Relaxed structures: Fm-3m Cu(111) on Fddd SrN6(113)

12 cells of Cu(111) on 1 of SrN6(113), with [2-31] along [1-10]; the film is strained by +1.6% and −3.1% in the plane and +0.5% along its normal. The learned potential PET-MAD placed the film on the substrate, for up to three pairs of terminations. DFT then relaxed up to 6 Å on each side of the interface, with the rest of the substrate held and the rest of the film rigid, and the same atoms of each slab alone.

The interface (72 Cu, 72 N and 12 Sr atoms), relaxed in r2SCAN+rVV10:
156
Lattice="6.5397 0 0 -2.2655 9.9646 0 0 0 43.2" pbc="T T F"
N 4.548 2.388 6.742
N 5.663 2.799 6.708
N 0.216 3.178 6.666
N 0.49 7.756 6.98
N 3.611 7.784 7.097
Sr 2.026 9.799 7.399
N 0.726 6.812 7.618
N 3.91 6.765 7.564
Sr 2.471 3.728 7.972
N 4.214 5.72 8.029
N 2.081 1.017 8.109
N 0.951 5.865 8.286
N 0.987 0.726 8.398
N -0.107 0.471 8.718
N 1.643 8.819 9.783
N 4.099 3.245 10.01
N 0.552 8.447 9.986
N 0.849 3.28 10.069
N -0.536 8.061 10.162
Sr -0.814 5.382 10.253
N 1.081 2.347 10.732
N 4.338 2.351 10.727
Sr 3.859 9.281 11.173
N 3.517 6.592 11.28
N 1.312 1.39 11.366
N 4.581 1.479 11.466
N 2.429 6.24 11.528
N 1.332 5.903 11.79
N 5.371 4.381 12.838
N 4.274 4.045 13.1
N -1.108 8.872 13.233
N 2.162 8.852 13.205
N 3.177 3.689 13.334
Sr 2.849 1.006 13.493
N -0.841 7.931 13.887
N 2.429 7.93 13.886
Sr 1.004 4.891 14.28
N 0.677 2.208 14.439
N 2.697 6.989 14.54
N -0.573 7.009 14.569
N -0.42 1.851 14.674
N 5.022 1.515 14.935
N 0.256 9.958 15.984
N -0.841 9.621 16.245
N -0.688 4.464 16.35
N 2.582 4.484 16.379
N -1.938 9.265 16.48
Sr 4.274 6.582 16.639
N -0.42 3.542 17.032
N 2.849 3.543 17.033
Sr 4.695 0.503 17.426
N 2.102 7.784 17.585
N -0.153 2.601 17.686
N 3.117 2.621 17.714
N 1.004 7.428 17.819
N -0.093 7.092 18.081
N 3.947 5.57 19.129
N 2.856 5.249 19.413
N 3.005 0.061 19.52
N 6.27 0.097 19.534
Sr 1.429 2.203 19.746
N 1.766 4.905 19.671
N 1.06 9.087 20.146
N 4.296 9.143 20.2
Sr -0.421 6.106 20.605
N -0.729 3.441 20.695
N 1.383 8.129 20.737
N 4.718 3.074 20.895
N 4.59 8.246 20.892
N 3.622 2.726 21.117
N 1.025 1.346 22.236
N -0.034 0.945 22.528
N 4.311 5.558 22.627
N 5.447 0.528 22.8
N 1.03 5.816 22.815
Sr 2.874 7.805 22.957
N 4.566 4.683 23.361
N 1.395 4.877 23.418
N 0.649 9.106 23.444
Sr 3.22 1.738 23.526
N -0.352 8.553 23.7
N 4.826 3.79 24.085
N 1.775 3.978 24.07
N -1.313 8.003 24.092
Cu 4.365 3.5 26.218
Cu 1.946 4.299 26.201
Cu -1.03 7.651 26.255
Cu 0.706 0.19 26.393
Cu 4.893 0.981 26.386
Cu 0.182 2.612 26.381
Cu -0.414 5.186 26.384
Cu 3.711 6.005 26.389
Cu 1.384 6.847 26.361
Cu 3.157 8.497 26.396
Cu 0.836 9.319 26.385
Cu 2.545 1.779 26.478
Cu 5.219 2.422 28.374
Cu 2.872 3.266 28.355
Cu 0.51 4.062 28.368
Cu 4.67 4.89 28.375
Cu 2.286 5.712 28.378
Cu -0.084 6.58 28.373
Cu 4.108 7.389 28.405
Cu 1.734 8.215 28.439
Cu -0.634 9.036 28.391
Cu 3.543 9.875 28.44
Cu 3.45 0.725 28.474
Cu 1.064 1.575 28.453
Cu 5.568 3.803 30.449
Cu 0.824 5.461 30.445
Cu 1.956 0.473 30.477
Cu 6.121 1.319 30.468
Cu 3.757 2.154 30.461
Cu 1.397 2.982 30.462
Cu 3.2 4.633 30.454
Cu 5.004 6.284 30.455
Cu 2.636 7.109 30.459
Cu 0.259 7.945 30.468
Cu 4.439 8.776 30.477
Cu 2.07 9.606 30.495
Cu 0.507 0.218 32.523
Cu 4.678 1.049 32.523
Cu 2.31 1.879 32.523
Cu -0.059 2.709 32.523
Cu 4.112 3.54 32.523
Cu 1.743 4.37 32.523
Cu -0.625 5.201 32.523
Cu 3.546 6.031 32.523
Cu 1.177 6.861 32.523
Cu -1.192 7.692 32.523
Cu 2.979 8.522 32.523
Cu 0.611 9.353 32.523
Cu 3.257 0.791 34.563
Cu 0.888 1.621 34.563
Cu 5.059 2.451 34.563
Cu 2.69 3.282 34.563
Cu 0.322 4.112 34.563
Cu 4.493 4.943 34.563
Cu 2.124 5.773 34.563
Cu -0.245 6.603 34.563
Cu 3.926 7.434 34.563
Cu 1.558 8.264 34.563
Cu -0.811 9.095 34.563
Cu 3.36 9.925 34.563
Cu 1.831 0.526 36.599
Cu 6.002 1.357 36.599
Cu 3.633 2.187 36.599
Cu 1.265 3.018 36.599
Cu 5.436 3.848 36.599
Cu 3.067 4.678 36.599
Cu 0.698 5.509 36.599
Cu 4.869 6.339 36.599
Cu 2.501 7.17 36.599
Cu 0.132 8 36.599
Cu 4.303 8.83 36.599
Cu 1.934 9.661 36.599

The slab of Fddd SrN6(113) alone (72 N and 12 Sr atoms), relaxed in r2SCAN+rVV10:
84
Lattice="6.5397 0 0 -2.2655 9.9646 0 0 0 30.72" pbc="T T F"
N 4.548 2.388 6.638
N 5.663 2.799 6.604
N 0.216 3.178 6.562
N 0.49 7.756 6.876
N 3.611 7.784 6.993
Sr 2.026 9.799 7.295
N 0.726 6.812 7.514
N 3.91 6.765 7.46
Sr 2.471 3.728 7.868
N 4.214 5.72 7.925
N 2.081 1.017 8.005
N 0.951 5.865 8.182
N 0.987 0.726 8.294
N -0.107 0.471 8.614
N 1.643 8.819 9.679
N 4.099 3.245 9.906
N 0.552 8.447 9.882
N 0.849 3.28 9.964
Sr -0.814 5.382 10.149
N -0.536 8.061 10.058
N 1.081 2.347 10.628
N 4.338 2.351 10.623
Sr 3.859 9.281 11.069
N 3.517 6.592 11.177
N 1.312 1.39 11.262
N 4.581 1.479 11.362
N 2.429 6.24 11.424
N 1.332 5.903 11.686
N 5.371 4.381 12.734
N 4.274 4.045 12.996
N -1.108 8.872 13.129
N 2.162 8.852 13.101
N 3.177 3.689 13.23
Sr 2.849 1.006 13.389
N -0.841 7.931 13.783
N 2.429 7.93 13.782
Sr 1.004 4.891 14.176
N 0.677 2.208 14.335
N 2.697 6.989 14.436
N -0.573 7.009 14.465
N -0.42 1.851 14.569
N 5.022 1.515 14.831
N 0.256 9.958 15.88
N -0.841 9.621 16.141
N -0.688 4.464 16.246
N 2.582 4.484 16.275
N -1.938 9.265 16.376
Sr 4.274 6.582 16.535
N -0.42 3.542 16.928
N 2.849 3.543 16.929
Sr 4.695 0.503 17.322
N 2.102 7.784 17.481
N -0.153 2.601 17.582
N 3.117 2.621 17.61
N 1.004 7.428 17.715
N -0.093 7.092 17.977
N 3.947 5.57 19.025
N 2.946 0.045 19.344
N 2.861 5.25 19.329
N 6.223 0.123 19.434
Sr 1.422 2.206 19.649
N 1.774 4.912 19.612
N 0.934 9.144 20.089
N 4.194 9.127 20.063
N -0.716 3.409 20.637
Sr -0.446 6.105 20.57
N 4.431 8.189 20.721
N 4.739 3.008 20.807
N 1.185 8.258 20.816
N 3.652 2.616 21.001
N 1.124 1.056 22.092
N 0.032 0.802 22.422
N 4.31 5.631 22.515
N 5.479 0.515 22.728
N 1.047 5.79 22.786
Sr 2.814 7.768 22.839
N 1.36 4.732 23.216
N 4.546 4.69 23.192
Sr 3.263 1.697 23.421
N 1.664 3.697 23.645
N 4.787 3.752 23.838
N 0.752 9.093 24.048
N -1.458 8.301 24.1
N -0.366 8.687 24.07

The strained slab of Fm-3m Cu(111) alone (72 Cu atoms), relaxed in r2SCAN+rVV10:
72
Lattice="6.5397 0 0 -2.2655 9.9646 0 0 0 24" pbc="T T F"
Cu 0.702 0.179 6.865
Cu 4.873 1.008 6.865
Cu 2.505 1.839 6.866
Cu 0.136 2.669 6.866
Cu 4.307 3.5 6.865
Cu 1.938 4.33 6.865
Cu -0.431 5.16 6.866
Cu 3.74 5.991 6.866
Cu 1.372 6.821 6.865
Cu -0.997 7.652 6.865
Cu 3.174 8.482 6.866
Cu 0.805 9.312 6.866
Cu 3.428 0.746 8.911
Cu 1.059 1.577 8.911
Cu 5.229 2.407 8.911
Cu 2.861 3.238 8.911
Cu 0.492 4.068 8.911
Cu 4.663 4.899 8.911
Cu 2.294 5.729 8.911
Cu -0.074 6.56 8.911
Cu 4.097 7.389 8.911
Cu 1.729 8.22 8.911
Cu -0.641 9.051 8.91
Cu 3.531 9.881 8.911
Cu 1.969 0.48 10.968
Cu 6.14 1.311 10.968
Cu 3.771 2.141 10.968
Cu 1.403 2.971 10.969
Cu 5.574 3.801 10.969
Cu 3.205 4.632 10.968
Cu 0.836 5.463 10.968
Cu 5.007 6.293 10.969
Cu 2.638 7.123 10.968
Cu 0.27 7.954 10.968
Cu 4.441 8.784 10.968
Cu 2.072 9.614 10.969
Cu 0.522 0.219 13.023
Cu 4.694 1.049 13.023
Cu 2.325 1.88 13.023
Cu -0.044 2.71 13.023
Cu 4.127 3.541 13.023
Cu 1.758 4.371 13.023
Cu -0.61 5.201 13.023
Cu 3.561 6.032 13.023
Cu 1.192 6.862 13.023
Cu -1.177 7.692 13.023
Cu 2.994 8.523 13.023
Cu 0.626 9.353 13.023
Cu 3.272 0.791 15.063
Cu 0.903 1.622 15.063
Cu 5.074 2.452 15.063
Cu 2.705 3.283 15.063
Cu 0.337 4.113 15.063
Cu 4.508 4.943 15.063
Cu 2.139 5.774 15.063
Cu -0.23 6.604 15.063
Cu 3.941 7.434 15.063
Cu 1.573 8.265 15.063
Cu -0.796 9.095 15.063
Cu 3.375 9.926 15.063
Cu 1.846 0.527 17.098
Cu 6.017 1.357 17.098
Cu 3.648 2.188 17.098
Cu 1.28 3.018 17.098
Cu 5.451 3.849 17.098
Cu 3.082 4.679 17.098
Cu 0.713 5.509 17.098
Cu 4.884 6.34 17.098
Cu 2.516 7.17 17.098
Cu 0.147 8.001 17.098
Cu 4.318 8.831 17.098
Cu 1.949 9.661 17.098
